Relaxed structures from a DFT study of interstitial Mg at the threading screw (c-type) dislocation in GaN (P63mc)

They can include metastable forms and reference structures, such as a clean host or a free molecule. Learned potentials proposed many of the starting structures, and made any amorphous part.

The defect in the dipole's cell (Ga336MgN336, charge +2, net moment 2 μB), relaxed in r2SCAN:
673
Lattice="17.5781 -19.2567 2.5678 20.6375 19.2567 -2.5087 0 0 10.3674" pbc="T T T"
N 15.4 13.289 -1.39
N 16.972 10.532 -1.34
N 23.314 10.566 -1.306
N 24.901 13.326 -1.289
N 20.142 10.553 -1.245
N 18.556 13.312 -1.184
N 21.728 13.324 -1.158
N 23.306 16.089 -0.983
Ga 13.751 8.702 -0.918
Ga 26.52 8.725 -0.889
N 20.138 16.081 -0.939
Ga 15.353 11.445 -0.799
Ga 15.344 5.956 -0.663
Ga 24.904 5.999 -0.685
Ga 16.942 8.703 -0.686
Ga 23.322 8.733 -0.672
Ga 24.926 11.472 -0.732
Ga 20.132 8.719 -0.602
Ga 18.539 11.458 -0.618
Ga 21.731 11.47 -0.597
Ga 16.945 14.203 -0.565
Ga 18.535 5.967 -0.517
Ga 21.721 5.982 -0.522
Ga 20.135 14.209 -0.455
Ga 23.326 14.216 -0.504
Ga 23.3 3.243 -0.371
Ga 16.944 3.219 -0.337
Ga 20.125 3.229 -0.294
N 4.268 3.235 -0.238
Ga 18.548 16.952 -0.229
Ga 21.721 16.96 -0.214
Ga 12.207 0.479 -0.002
Ga 15.374 0.472 -0.023
Ga 18.54 0.472 -0.012
Ga 21.684 0.482 -0.01
N 32.935 3.317 0.037
N 7.506 3.225 0.074
Ga 2.652 2.285 0.246
N 9.305 0.323 0.278
Ga 23.354 -2.276 0.351
Ga 5.838 2.28 0.37
Ga 34.518 2.257 0.428
N 28.28 -3.154 0.498
Ga 13.824 -2.284 0.466
N 9.054 5.95 0.508
N 31.239 5.95 0.506
Ga 26.539 -2.297 0.587
N 29.634 3.139 0.657
N 10.619 8.704 0.695
N 29.659 8.73 0.74
Ga 24.96 -5.041 0.773
N 8.958 -3.155 0.775
Mg 29.774 0.783 0.811
N 10.732 3.217 0.82
N 7.433 -5.93 0.921
Ga 12.245 -5.036 0.897
Ga 10.65 -2.272 0.905
Ga 9.052 2.395 0.88
Ga 7.399 5.036 0.882
Ga 32.965 5.152 0.889
N 28.047 5.973 0.925
Ga 31.442 2.834 0.991
N 12.219 5.948 0.973
N 13.791 8.7 1.037
Ga 10.651 -7.776 1.14
Ga 26.565 -7.788 1.076
N 26.485 8.737 1.067
Ga 28.153 -5.004 1.182
N 31.439 -3.198 1.169
Ga 8.986 7.784 1.151
N 15.393 11.437 1.154
N 24.901 11.499 1.224
N 5.822 -3.169 1.322
N 26.365 3.304 1.315
Ga 29.665 5.048 1.33
N 15.367 5.926 1.293
N 24.861 6.003 1.269
N 16.962 8.69 1.267
N 23.299 8.741 1.282
N 18.552 11.469 1.335
Ga 29.739 -7.793 1.447
Ga 9.066 -4.997 1.36
N 13.791 3.146 1.431
Ga 10.583 5.039 1.395
N 18.54 5.939 1.437
N 21.708 5.962 1.431
N 20.131 8.715 1.351
N 21.722 11.488 1.356
N 16.976 14.229 1.39
Ga 7.479 -7.777 1.498
N 34.552 -3.173 1.535
N 27.784 0.567 1.455
Ga 12.163 7.794 1.536
Ga 28.112 7.818 1.548
N 20.139 14.241 1.499
N 23.312 14.253 1.45
Ga 29.86 -2.245 1.642
N 16.954 3.172 1.619
N 23.27 3.208 1.584
Ga 13.755 10.538 1.645
Ga 31.35 -5.063 1.686
N 7.182 -0.383 1.691
N 20.121 3.188 1.661
Ga 26.522 10.571 1.716
N 18.552 16.998 1.726
N 21.72 17.002 1.741
Ga 5.878 -5.04 1.788
N 4.187 -0.397 1.817
Ga 26.474 5.133 1.822
Ga 15.346 7.788 1.836
Ga 24.91 7.843 1.846
Ga 15.375 13.246 1.847
Ga 7.404 -2.278 1.895
N 1.064 -0.413 1.864
N 33.081 -0.35 1.871
N 36.154 -0.413 1.933
N 15.389 0.402 1.934
N 18.553 0.422 1.943
N 21.711 0.431 1.946
N 24.846 0.432 1.912
Ga 27.823 2.324 1.935
Ga 13.752 5.039 1.866
Ga 16.952 10.526 1.892
Ga 23.326 10.572 1.926
Ga 24.929 13.318 1.94
N 12.235 0.321 1.962
Ga 12.219 2.255 2.05
Ga 18.54 7.795 1.992
Ga 21.727 7.815 1.994
Ga 20.137 10.552 1.986
Ga 18.545 13.288 2.045
Ga 16.943 5.047 2.089
Ga 23.308 5.078 2.069
Ga 21.733 13.305 2.073
Ga 4.255 -2.287 2.2
N 20.183 -2.327 2.241
Ga 32.958 -2.272 2.165
N 30.242 -0.426 2.212
N 2.644 2.348 2.202
Ga 24.846 2.33 2.246
Ga 20.129 5.058 2.15
Ga 23.325 16.052 2.246
N 15.433 -16.022 2.336
N 18.636 -16.021 2.265
N 16.996 -2.334 2.263
N 23.372 -2.329 2.309
Ga 8.785 0.36 2.308
Ga 15.371 2.296 2.308
N 5.825 2.369 2.319
Ga 20.133 16.04 2.291
N 13.819 -2.35 2.419
Ga 18.542 2.303 2.382
Ga 21.707 2.312 2.374
N 34.495 2.36 2.391
N 17.028 -13.281 2.515
N 20.229 -13.285 2.517
N 18.603 -5.07 2.471
N 21.797 -5.07 2.518
N 18.619 -10.545 2.607
N 17.014 -7.804 2.624
N 20.211 -7.809 2.609
N 15.407 -5.076 2.573
N 26.59 -2.33 2.553
Ga 26.493 -0.395 2.61
Ga 2.627 0.46 2.604
Ga 5.72 0.468 2.606
N 23.435 -13.294 2.697
N 13.855 -13.235 2.664
N 15.425 -10.529 2.687
N 21.821 -10.549 2.684
N 23.408 -7.807 2.748
N 24.991 -5.059 2.726
Ga 13.843 -0.453 2.743
Ga 16.983 -0.452 2.686
Ga 20.141 -0.448 2.683
Ga 23.293 -0.441 2.694
Ga 34.623 0.452 2.723
Ga 37.717 0.455 2.686
Ga 17.05 -16.976 2.822
N 13.808 -7.809 2.793
Ga 31.714 0.587 2.835
N 31.334 2.479 2.818
N 7.439 5.038 2.835
N 32.892 5.116 2.841
N 25.017 -10.557 2.915
N 12.205 -10.538 2.919
N 12.218 -5.076 2.851
N 10.662 -2.363 2.875
N 8.986 2.225 2.851
N 26.594 -7.811 3.03
Ga 18.597 -3.202 2.962
Ga 21.773 -3.198 2.992
Ga 4.22 3.212 2.99
Ga 15.457 -14.216 3.147
Ga 18.629 -14.218 3.072
N 10.608 -7.769 3.098
N 28.177 -5.086 3.134
Ga 15.431 -3.208 3.053
Ga 10.805 -0.5 3.082
N 9.033 7.763 3.109
Ga 21.805 -14.222 3.156
Ga 17.032 -11.46 3.244
Ga 20.21 -11.464 3.243
Ga 17.022 -5.954 3.194
Ga 20.197 -5.954 3.171
Ga 24.959 -3.169 3.15
Ga 15.438 -8.699 3.342
Ga 18.615 -8.708 3.253
Ga 21.794 -8.709 3.319
Ga 23.374 -5.949 3.299
N 9.011 -4.98 3.322
Ga 12.291 -3.228 3.343
Ga 7.385 3.166 3.294
N 29.643 5.032 3.282
Ga 23.387 -11.469 3.404
Ga 13.86 -11.422 3.401
N 29.782 -7.799 3.403
Ga 13.846 -5.966 3.376
Ga 33.009 3.273 3.357
N 10.631 4.972 3.358
Ga 24.968 -8.717 3.533
N 7.436 -7.752 3.456
N 12.205 7.756 3.493
N 28.072 7.794 3.504
Ga 12.239 -8.698 3.572
Ga 26.535 -5.968 3.593
N 31.421 -5.105 3.634
N 29.853 -2.572 3.576
N 13.791 10.53 3.601
Ga 10.652 -11.456 3.695
Ga 10.652 -5.933 3.724
N 5.848 -4.978 3.746
Ga 28.118 -3.268 3.698
Ga 8.984 5.929 3.735
Ga 31.301 5.958 3.722
N 26.489 10.564 3.671
N 27.973 2.282 3.833
N 13.797 4.991 3.823
N 26.461 5.058 3.776
N 15.377 7.767 3.791
N 24.893 7.812 3.8
N 16.969 10.535 3.844
N 15.383 13.296 3.799
Ga 9.064 -8.692 3.904
Ga 28.147 -8.713 3.867
N 7.429 -2.16 3.856
Ga 29.654 3.224 3.922
N 18.552 7.781 3.944
N 21.723 7.798 3.947
Ga 10.573 8.701 3.923
N 20.14 10.554 3.939
N 23.312 10.567 3.879
N 24.898 13.327 3.895
Ga 29.74 -5.969 4.032
Ga 9.066 -3.163 3.988
N 12.251 2.188 3.998
Ga 10.607 3.169 4.045
N 16.963 5.014 4.043
N 23.299 5.043 4.023
Ga 29.704 8.721 3.97
N 18.552 13.313 3.998
N 21.724 13.326 4.027
Ga 7.478 -5.931 4.148
N 32.975 -2.252 4.115
Ga 29.888 -0.703 4.052
N 20.134 5.028 4.104
N 4.259 -2.233 4.155
N 24.862 2.29 4.197
Ga 12.162 5.945 4.202
Ga 28.107 5.977 4.172
N 20.123 16.085 4.246
N 23.298 16.092 4.202
N 15.379 2.248 4.262
N 18.548 2.265 4.336
N 21.714 2.275 4.327
Ga 13.752 8.703 4.266
Ga 26.519 8.729 4.297
Ga 31.4 -3.338 4.407
Ga 15.348 11.448 4.386
N 5.848 0.536 4.535
Ga 15.347 5.957 4.522
Ga 24.905 5.999 4.505
Ga 16.942 8.705 4.498
Ga 23.322 8.733 4.515
Ga 24.924 11.474 4.453
Ga 5.894 -3.18 4.55
N 16.958 -0.49 4.64
N 20.14 -0.484 4.636
N 23.301 -0.485 4.647
N 26.438 -0.465 4.609
N 2.658 0.501 4.556
N 37.696 0.495 4.64
Ga 26.465 3.274 4.575
Ga 20.132 8.72 4.582
Ga 18.537 11.459 4.566
Ga 21.729 11.472 4.588
Ga 16.94 14.201 4.617
N 13.753 -0.502 4.697
N 34.528 0.489 4.677
Ga 13.755 3.212 4.661
Ga 18.537 5.967 4.667
Ga 21.723 5.982 4.662
Ga 20.13 14.211 4.73
Ga 23.323 14.218 4.68
N 17.042 -16.914 4.779
Ga 34.526 -3.23 4.752
Ga 28.016 0.531 4.82
N 31.37 0.467 4.767
Ga 16.949 3.218 4.848
Ga 23.303 3.246 4.822
N 18.583 -3.227 4.916
N 21.786 -3.227 4.949
Ga 7.482 -0.407 4.935
N 4.262 3.24 4.946
Ga 20.13 3.227 4.892
N 18.624 -14.172 5.026
N 15.377 -3.229 5.008
N 10.426 -0.354 5.038
Ga 18.525 16.95 4.959
Ga 21.71 16.961 4.971
N 15.43 -14.166 5.102
N 21.817 -14.172 5.109
N 16.997 -5.962 5.147
N 20.202 -5.966 5.124
N 24.994 -3.225 5.113
Ga 1.075 -0.466 5.099
Ga 4.259 -0.456 5.058
Ga 24.878 0.505 5.099
N 17.017 -11.434 5.197
N 20.216 -11.439 5.196
N 18.609 -8.701 5.206
Ga 32.95 -0.52 5.157
Ga 36.121 -0.481 5.175
Ga 12.193 0.485 5.205
Ga 15.374 0.472 5.165
Ga 18.552 0.472 5.172
Ga 21.722 0.481 5.172
N 15.407 -8.692 5.294
N 21.813 -8.709 5.272
N 13.788 -5.959 5.33
N 23.406 -5.97 5.254
N 12.151 -3.201 5.304
N 7.499 3.227 5.257
N 32.869 3.234 5.28
N 23.418 -11.459 5.358
N 13.821 -11.419 5.354
N 9.242 0.417 5.407
Ga 2.649 2.287 5.431
Ga 18.634 -16.044 5.495
N 12.199 -8.699 5.528
N 25.01 -8.725 5.49
Ga 16.995 -2.283 5.492
Ga 20.179 -2.28 5.47
Ga 23.361 -2.271 5.539
Ga 15.474 -16.041 5.561
N 10.614 -11.46 5.649
N 26.604 -5.971 5.554
Ga 13.815 -2.282 5.65
Ga 5.83 2.287 5.558
Ga 34.515 2.26 5.625
Ga 17.041 -13.288 5.746
Ga 20.212 -13.292 5.748
N 10.586 -5.937 5.682
Ga 18.604 -5.033 5.702
Ga 21.786 -5.033 5.748
N 28.217 -3.211 5.661
N 9.056 5.947 5.692
N 31.243 5.96 5.678
Ga 18.62 -10.537 5.839
N 28.195 -8.729 5.825
Ga 20.204 -7.787 5.84
Ga 15.421 -5.036 5.804
Ga 26.544 -2.282 5.756
Ga 13.881 -13.261 5.915
Ga 23.389 -13.308 5.924
Ga 15.444 -10.527 5.923
Ga 21.8 -10.545 5.913
N 9.021 -8.701 5.859
Ga 17.023 -7.783 5.857
Ga 31.306 2.242 5.897
N 29.626 3.195 5.863
N 10.62 8.7 5.879
N 29.661 8.724 5.926
Ga 13.834 -7.787 6.023
Ga 23.385 -7.791 5.977
N 29.787 -5.957 5.991
Ga 24.964 -5.03 5.951
N 8.942 -3.149 5.962
N 10.737 3.215 6.017
Ga 24.979 -10.557 6.145
Ga 12.246 -10.536 6.147
N 7.429 -5.929 6.103
Ga 12.239 -5.027 6.081
Ga 10.629 -2.267 6.119
Ga 9.046 2.395 6.076
Ga 7.397 5.037 6.066
Ga 32.9 5.046 6.075
N 28.078 5.952 6.125
N 12.222 5.946 6.157
N 13.793 8.697 6.221
Ga 10.65 -7.772 6.325
Ga 26.559 -7.794 6.26
N 31.396 -3.185 6.333
Ga 8.987 7.782 6.336
N 26.49 8.725 6.252
N 15.392 11.44 6.338
Ga 28.13 -5.032 6.369
N 24.902 11.492 6.407
Ga 9.06 -4.995 6.546
N 5.817 -3.168 6.508
N 26.487 3.168 6.514
Ga 29.725 5.016 6.521
N 15.369 5.923 6.478
N 24.899 5.955 6.456
N 16.964 8.689 6.451
N 20.137 8.708 6.535
N 23.312 8.722 6.467
N 18.556 11.464 6.519
N 21.726 11.481 6.54
Ga 29.738 -7.794 6.628
N 13.793 3.139 6.621
Ga 10.585 5.038 6.586
N 18.546 5.935 6.621
N 21.724 5.948 6.616
N 16.984 14.22 6.57
N 23.313 14.251 6.634
Ga 7.477 -7.775 6.683
N 34.53 -3.175 6.708
Ga 29.712 -2.289 6.672
Ga 12.165 7.792 6.721
Ga 28.117 7.799 6.732
N 20.142 14.238 6.683
N 28.266 0.34 6.774
N 16.961 3.168 6.804
N 20.139 3.181 6.846
N 23.32 3.182 6.777
Ga 13.758 10.535 6.83
Ga 31.328 -5.052 6.877
N 7.168 -0.38 6.87
Ga 26.523 10.56 6.9
N 18.551 16.995 6.912
N 21.722 17.001 6.924
Ga 5.875 -5.038 6.972
N 4.176 -0.395 7.007
Ga 28.126 2.285 6.998
Ga 26.521 5.055 6.994
Ga 15.348 7.785 7.02
Ga 24.926 7.812 7.028
Ga 15.373 13.255 7.026
Ga 7.395 -2.264 7.085
N 1.04 -0.411 7.053
N 32.919 -0.402 7.1
N 36.09 -0.413 7.129
N 29.53 -0.329 7.147
N 15.394 0.396 7.119
N 18.566 0.42 7.126
N 21.745 0.424 7.126
N 24.932 0.403 7.061
Ga 13.752 5.034 7.051
Ga 16.953 10.527 7.075
Ga 23.332 10.56 7.109
Ga 24.929 13.311 7.123
N 12.226 0.292 7.152
Ga 12.225 2.23 7.241
Ga 18.543 7.792 7.175
Ga 21.734 7.805 7.178
Ga 20.14 10.546 7.17
Ga 18.548 13.283 7.229
Ga 16.946 5.045 7.273
Ga 20.137 5.053 7.334
Ga 23.327 5.059 7.255
Ga 21.735 13.3 7.255
N 18.633 -16.019 7.449
Ga 4.25 -2.286 7.383
N 17.002 -2.337 7.446
N 20.192 -2.329 7.425
Ga 32.916 -2.326 7.363
N 2.636 2.348 7.385
Ga 24.919 2.299 7.434
Ga 23.326 16.051 7.429
N 15.429 -16.021 7.517
N 23.393 -2.335 7.498
Ga 8.802 0.347 7.505
Ga 15.376 2.291 7.493
N 5.815 2.371 7.506
Ga 20.135 16.04 7.474
N 13.825 -2.362 7.6
Ga 18.551 2.301 7.566
Ga 21.732 2.306 7.557
N 34.478 2.338 7.576
N 17.02 -13.283 7.7
N 20.225 -13.284 7.701
N 18.605 -5.071 7.655
N 21.8 -5.071 7.701
N 26.619 -2.409 7.725
N 18.616 -10.547 7.791
N 17.012 -7.81 7.809
N 20.211 -7.81 7.793
N 15.411 -5.08 7.756
Ga 26.46 -0.515 7.83
Ga 2.613 0.46 7.788
Ga 5.722 0.468 7.789
N 13.817 -13.277 7.865
N 23.434 -13.293 7.879
N 21.82 -10.551 7.866
N 15.415 -10.544 7.874
N 23.408 -7.812 7.931
N 24.992 -5.074 7.906
Ga 13.836 -0.463 7.921
Ga 16.99 -0.454 7.868
Ga 20.156 -0.449 7.864
Ga 23.325 -0.447 7.878
Ga 34.511 0.433 7.906
Ga 31.37 0.458 7.893
Ga 37.677 0.452 7.87
N 31.274 2.358 7.896
Ga 17.047 -16.973 8.007
N 13.812 -7.817 7.975
N 12.228 -5.094 8.032
N 8.967 2.262 8.039
N 7.428 5.055 8.019
N 32.865 5.079 8.025
N 25.017 -10.559 8.099
N 12.205 -10.54 8.102
Ga 18.603 -3.203 8.146
N 10.678 -2.425 8.074
N 26.594 -7.817 8.215
Ga 15.437 -3.212 8.236
Ga 21.781 -3.198 8.177
Ga 4.212 3.213 8.173
Ga 15.445 -14.219 8.334
Ga 18.625 -14.218 8.256
Ga 21.802 -14.219 8.34
N 10.61 -7.777 8.281
N 28.182 -5.109 8.328
Ga 10.714 -0.543 8.276
N 9.033 7.766 8.293
Ga 17.028 -11.464 8.429
Ga 20.208 -11.464 8.427
Ga 18.615 -8.71 8.437
Ga 17.024 -5.959 8.378
Ga 20.199 -5.955 8.354
Ga 24.969 -3.195 8.352
Ga 32.908 3.195 8.429
Ga 15.436 -8.712 8.525
Ga 21.793 -8.711 8.502
Ga 23.374 -5.955 8.482
N 9.01 -5 8.505
Ga 12.305 -3.249 8.534
Ga 7.379 3.182 8.468
N 10.628 4.976 8.544
N 29.651 4.998 8.486
Ga 13.843 -11.453 8.584
Ga 23.386 -11.469 8.588
N 7.436 -7.761 8.64
N 29.786 -7.807 8.585
Ga 13.852 -5.976 8.559
N 29.877 -2.561 8.607
Ga 24.967 -8.72 8.718
N 12.205 7.756 8.678
N 28.073 7.786 8.688
Ga 12.242 -8.705 8.756
Ga 26.534 -5.977 8.786
N 31.413 -5.088 8.827
N 13.792 10.53 8.786
Ga 10.657 -11.467 8.877
Ga 10.656 -5.942 8.906
N 5.848 -4.987 8.93
Ga 28.161 -3.297 8.89
N 27.959 2.269 8.948
N 26.453 5.052 8.944
Ga 8.98 5.933 8.917
Ga 31.297 5.938 8.904
N 26.491 10.56 8.855
N 7.433 -2.184 9.042
N 13.793 4.99 9.007
N 15.376 7.766 8.975
N 24.893 7.81 8.98
Ga 9.065 -8.7 9.087
Ga 28.148 -8.717 9.051
Ga 29.53 -0.787 9.119
Ga 29.699 3.148 9.053
N 18.552 7.78 9.127
N 21.723 7.797 9.131
Ga 10.573 8.703 9.107
Ga 29.704 8.715 9.149
Ga 29.749 -5.983 9.22
Ga 9.078 -3.184 9.161
N 12.235 2.18 9.186
Ga 10.566 3.152 9.188
N 16.961 5.014 9.227
N 23.298 5.04 9.207
Ga 7.477 -5.94 9.332
N 32.99 -2.295 9.304
N 4.262 -2.237 9.338
N 20.131 5.029 9.286
Ga 28.106 5.961 9.331
N 15.373 2.248 9.445
N 24.858 2.268 9.387
Ga 12.157 5.942 9.384
N 18.542 2.265 9.519
N 21.705 2.274 9.508
Ga 31.37 -3.298 9.587
Ga 5.893 -3.191 9.731
N 2.662 0.499 9.739
N 5.876 0.522 9.726
Ga 26.476 3.272 9.725
N 26.194 -0.607 9.758
N 16.953 -0.493 9.821
N 20.116 -0.489 9.815
N 23.234 -0.494 9.824
N 31.173 0.158 9.78
N 37.685 0.493 9.821
Ga 13.746 3.211 9.839
Ga 34.531 -3.242 9.943
N 13.765 -0.509 9.879
Ga 27.702 0.483 9.924
N 34.483 0.489 9.851
N 17.028 -16.917 9.962
N 18.581 -3.231 10.1
N 21.779 -3.234 10.132
Ga 7.515 -0.441 10.097
N 18.618 -14.175 10.209
N 15.381 -3.234 10.191
Ga 4.267 -0.459 10.236
N 15.423 -14.18 10.287
N 21.812 -14.17 10.293
N 16.997 -5.967 10.331
N 20.2 -5.969 10.308
N 24.986 -3.254 10.311
Ga 1.071 -0.465 10.278
Ga 32.868 -0.515 10.273
Ga 36.095 -0.476 10.345
N 10.496 -0.431 10.263
Ga 24.785 0.497 10.329
N 17.013 -11.44 10.381
N 20.213 -11.44 10.379
N 18.608 -8.704 10.39
N 23.403 -5.978 10.438
N 23.414 -11.453 10.542
N 13.813 -11.435 10.536
N 15.406 -8.701 10.478
N 21.81 -8.711 10.455
N 13.792 -5.968 10.515
N 12.172 -3.22 10.496
Ga 15.451 -16.056 10.746
Ga 18.623 -16.048 10.678
N 12.199 -8.706 10.713
N 25.013 -8.721 10.675
N 26.616 -5.959 10.744
Ga 16.996 -2.284 10.675
Ga 20.175 -2.282 10.652
N 10.612 -11.474 10.837
Ga 17.033 -13.295 10.928
Ga 20.207 -13.293 10.931
N 10.59 -5.942 10.865
Ga 18.603 -5.036 10.886
Ga 21.784 -5.037 10.931
Ga 18.616 -10.541 11.022
N 9.022 -8.706 11.043
N 28.198 -8.727 11.008
Ga 17.021 -7.787 11.039
Ga 20.202 -7.789 11.024
Ga 15.422 -5.039 10.987
Ga 13.859 -13.288 11.075
Ga 23.383 -13.301 11.108
Ga 15.437 -10.537 11.102
Ga 21.796 -10.544 11.097
Ga 13.834 -7.793 11.207
Ga 23.383 -7.795 11.162
N 29.798 -5.956 11.177
Ga 24.979 -10.553 11.328
Ga 12.244 -10.546 11.328
